Relaxed surfaces of MgSnO3 (R-3)

Miller indices refer to the conventional cell with roughly a = 5.3 Å, c = 14.1 Å. A slab's termination, or an adsorbate's site, needn't be the most stable one. Unless it was free, the lattice is the bulk crystal's, which may come from another functional.

A (01-12) slab (4 Mg, 12 O and 4 Sn atoms), relaxed in r2SCAN:
20
Lattice="5.2654 0 0 0 5.598 0 0 0 20.4891" pbc="T T F"
O 4.518 3.928 7.2
O 3.534 1.107 7.264
Sn 5.197 2.141 7.632
Mg 2.81 4.796 7.601
O 1.083 0.541 8.18
O 1.633 3.245 8.242
Sn 2.64 1.676 9.075
Mg 0.027 4.587 9.074
O 4.46 2.478 9.553
O 3.408 5.321 9.555
O 1.857 1.568 10.934
O 0.806 4.411 10.936
Mg 5.239 2.302 11.415
Sn 2.626 5.213 11.414
O 3.633 3.643 12.248
O 4.182 0.75 12.309
Mg 2.455 2.093 12.889
Sn 0.068 4.748 12.857
O 1.731 0.184 13.225
O 0.748 2.96 13.289

A (01-12) slab with H added as an adsorbate (1 H, 4 Mg, 12 O and 4 Sn atoms, net moment 1 μB), relaxed in r2SCAN with the first 10 atoms held:
21
Lattice="5.2654 0 0 0 5.598 0 0 0 20.4891" pbc="T T F"
O 4.518 3.928 5.95
O 3.534 1.107 6.014
Sn 5.197 2.141 6.382
Mg 2.81 4.796 6.351
O 1.083 0.541 6.93
O 1.633 3.245 6.992
Sn 2.64 1.676 7.825
Mg 0.027 4.587 7.824
O 4.46 2.478 8.303
O 3.408 5.321 8.305
O 1.841 1.565 9.663
O 0.798 4.371 9.83
Mg 0.013 2.408 10.11
Sn 2.637 5.177 10.168
O 4.214 0.847 10.932
O 3.703 3.643 10.999
Mg 2.623 2.034 11.504
Sn 0.02 4.904 11.848
O 1.852 0.184 11.985
O 0.901 2.872 12.09
H 0.491 2.381 12.808

A (01-12) slab (4 Mg, 12 O and 4 Sn atoms), relaxed in HSE06+D4 with the first 10 atoms held:
20
Lattice="5.2654 0 0 0 5.598 0 0 0 20.4891" pbc="T T F"
O 4.518 3.928 5.95
O 3.534 1.107 6.014
Sn 5.197 2.141 6.382
Mg 2.81 4.796 6.351
O 1.083 0.541 6.93
O 1.633 3.245 6.992
Sn 2.64 1.676 7.825
Mg 0.027 4.587 7.824
O 4.46 2.478 8.303
O 3.408 5.321 8.305
O 1.854 1.56 9.663
O 0.817 4.409 9.666
Sn 2.626 5.212 10.147
Mg 5.24 2.293 10.152
O 4.181 0.74 11.035
O 3.631 3.647 10.971
Mg 2.446 2.096 11.603
Sn 0.068 4.746 11.561
O 1.717 0.186 11.936
O 0.745 2.971 12.007

A (01-12) slab with H added as an adsorbate (1 H, 4 Mg, 12 O and 4 Sn atoms, net moment 1 μB), relaxed in HSE06+D4 with the first 10 atoms held:
21
Lattice="5.2654 0 0 0 5.598 0 0 0 20.4891" pbc="T T F"
O 4.518 3.928 5.95
O 3.534 1.107 6.014
Sn 5.197 2.141 6.382
Mg 2.81 4.796 6.351
O 1.083 0.541 6.93
O 1.633 3.245 6.992
Sn 2.64 1.676 7.825
Mg 0.027 4.587 7.824
O 4.46 2.478 8.303
O 3.408 5.321 8.305
O 1.838 1.558 9.643
O 0.809 4.369 9.811
Mg 0.017 2.407 10.094
Sn 2.638 5.178 10.15
O 4.214 0.846 10.907
O 3.704 3.649 10.969
Mg 2.626 2.037 11.469
Sn 0.025 4.906 11.799
O 1.846 0.189 11.948
O 0.91 2.88 12.059
H 0.502 2.392 12.777
